Relaxed surfaces of TaWMo (Fmm2)

Miller indices refer to the conventional cell with roughly a = 3.2 Å, b = 4.6 Å, c = 13.5 Å. A slab's termination, or an adsorbate's site, needn't be the most stable one. Unless it was free, the lattice is the bulk crystal's, which may come from another functional.

A (113) slab (4 Mo, 4 Ta and 4 W atoms), relaxed in RPBE with the first 6 atoms held:
12
Lattice="2.813 0 0 0.04 7.8722 0 0 0 21.7855" pbc="T T F"
Ta 1.895 6.561 6.235
Mo 0.912 1.313 6.325
W 2.805 3.857 6.326
W 1.849 2.55 8.483
Ta 0.924 5.211 8.505
Mo 2.813 7.86 8.519
W 0.874 1.228 10.785
Ta 2.782 3.869 10.81
Mo 1.848 6.526 10.799
W 2.793 7.769 12.947
Mo 0.912 5.235 12.979
Ta 1.765 2.508 13.079

A (113) slab with H added as an adsorbate (1 H, 12 Mo, 12 Ta and 12 W atoms), relaxed in RPBE with the first 18 atoms held:
37
Lattice="2.853 7.8722 0 -8.4391 0 0 0 0 21.7855" pbc="T T F"
Ta -3.731 6.561 6.235
Ta -0.918 6.561 6.235
Ta 1.895 6.561 6.235
Mo -7.527 1.313 6.325
Mo -4.714 1.313 6.325
Mo -1.901 1.313 6.325
W -5.634 3.857 6.326
W -2.821 3.857 6.326
W -0.008 3.857 6.326
W -6.59 2.55 8.483
W -3.777 2.55 8.483
W -0.964 2.55 8.483
Ta -4.702 5.211 8.505
Ta -1.889 5.211 8.505
Ta 0.924 5.211 8.505
Mo -2.813 7.86 8.519
Mo 0 7.86 8.519
Mo 2.813 7.86 8.519
W -7.568 1.226 10.784
W -4.756 1.225 10.787
W -1.943 1.227 10.784
Ta -5.668 3.863 10.809
Ta -2.856 3.863 10.811
Ta -0.042 3.868 10.813
Mo -3.783 6.519 10.8
Mo -0.975 6.525 10.804
Mo 1.84 6.527 10.794
W -2.842 7.769 12.944
W -0.022 7.766 12.943
W 2.782 7.762 12.934
Mo -4.725 5.221 12.974
Mo -1.948 5.249 12.971
Mo 0.888 5.232 13.002
Ta -6.678 2.5 13.065
Ta -3.864 2.5 13.073
Ta -1.051 2.509 13.098
H 0.426 3.589 14.109

A (113) slab with H added as an adsorbate (1 H, 12 Mo, 12 Ta and 12 W atoms), relaxed in RPBE with the first 18 atoms held:
37
Lattice="2.853 7.8722 0 -8.4391 0 0 0 0 21.7855" pbc="T T F"
Ta -6.67 2.513 6.228
Ta -3.857 2.513 6.228
Ta -1.044 2.513 6.228
Mo -4.714 5.239 6.317
Mo -1.901 5.239 6.317
Mo 0.912 5.239 6.317
W -2.828 7.773 6.344
W -0.015 7.773 6.344
W 2.798 7.773 6.344
W -7.555 1.219 8.519
W -4.742 1.219 8.519
W -1.929 1.219 8.519
Ta -5.666 3.88 8.497
Ta -2.853 3.88 8.497
Ta -0.04 3.88 8.497
Mo -3.777 6.529 8.483
Mo -0.964 6.529 8.483
Mo 1.849 6.529 8.483
W -0.95 2.549 10.793
W -6.58 2.552 10.799
W -3.765 2.559 10.799
Ta -4.703 5.233 10.792
Ta -1.89 5.231 10.791
Ta 0.923 5.227 10.798
Mo -2.806 7.859 10.803
Mo 0.01 7.857 10.804
Mo 2.824 7.853 10.799
W -5.596 3.847 12.95
Mo -7.518 1.312 12.969
Mo -4.703 1.32 12.972
Mo -1.886 1.326 12.963
W -2.812 3.87 12.954
W 0.021 3.855 12.983
Ta -3.735 6.562 13.072
Ta -0.928 6.582 13.058
Ta 1.898 6.559 13.093
H 0.383 5.471 14.09

A (113) slab with N added as an adsorbate (12 Mo, 1 N, 12 Ta and 12 W atoms), relaxed in RPBE with the first 18 atoms held:
37
Lattice="2.853 7.8722 0 -8.4391 0 0 0 0 21.7855" pbc="T T F"
Ta -3.731 6.561 6.235
Ta -0.918 6.561 6.235
Ta 1.895 6.561 6.235
Mo -7.527 1.313 6.325
Mo -4.714 1.313 6.325
Mo -1.901 1.313 6.325
W -5.634 3.857 6.326
W -2.821 3.857 6.326
W -0.008 3.857 6.326
W -6.59 2.55 8.483
W -3.777 2.55 8.483
W -0.964 2.55 8.483
Ta -4.702 5.211 8.505
Ta -1.889 5.211 8.505
Ta 0.924 5.211 8.505
Mo -2.813 7.86 8.519
Mo 0 7.86 8.519
Mo 2.813 7.86 8.519
W -7.57 1.227 10.784
W -4.773 1.234 10.786
W -1.954 1.216 10.759
Ta -5.661 3.873 10.807
Ta -2.855 3.858 10.816
Mo -3.751 6.521 10.8
Mo -0.961 6.528 10.798
Mo 1.875 6.538 10.77
Ta -0.045 3.867 10.869
W -0.071 7.804 12.933
Mo -4.627 5.245 12.994
Mo -1.872 5.226 12.973
Mo 1.139 5.464 12.984
W -5.547 7.771 12.965
W -2.816 7.774 12.967
Ta -1.219 2.293 13.126
Ta -6.732 2.527 13.059
Ta -3.949 2.52 13.095
N -0.044 3.912 13.29

A (113) slab with N added as an adsorbate (12 Mo, 1 N, 12 Ta and 12 W atoms), relaxed in RPBE with the first 18 atoms held:
37
Lattice="2.853 7.8722 0 -8.4391 0 0 0 0 21.7855" pbc="T T F"
Ta -6.67 2.513 6.228
Ta -3.857 2.513 6.228
Ta -1.044 2.513 6.228
Mo -4.714 5.239 6.317
Mo -1.901 5.239 6.317
Mo 0.912 5.239 6.317
W -2.828 7.773 6.344
W -0.015 7.773 6.344
W 2.798 7.773 6.344
W -7.555 1.219 8.519
W -4.742 1.219 8.519
W -1.929 1.219 8.519
Ta -5.666 3.88 8.497
Ta -2.853 3.88 8.497
Ta -0.04 3.88 8.497
Mo -3.777 6.529 8.483
Mo -0.964 6.529 8.483
Mo 1.849 6.529 8.483
Mo -0.001 0.001 10.773
W -0.983 2.533 10.763
W -6.589 2.565 10.811
W -3.784 2.564 10.797
Ta -4.712 5.235 10.804
Ta -1.887 5.224 10.807
Ta 0.922 5.229 10.765
Mo -2.79 7.853 10.812
Mo 0.009 7.851 10.824
Mo -1.914 1.322 12.939
Mo -7.503 1.309 12.954
Mo -4.728 1.347 12.979
W -5.612 3.874 13.002
W -2.832 3.879 12.955
W -0.014 3.855 13.003
Ta -3.694 6.563 13.087
Ta -0.896 6.569 13.133
Ta 1.92 6.601 13.088
N 0.817 5.229 14.1
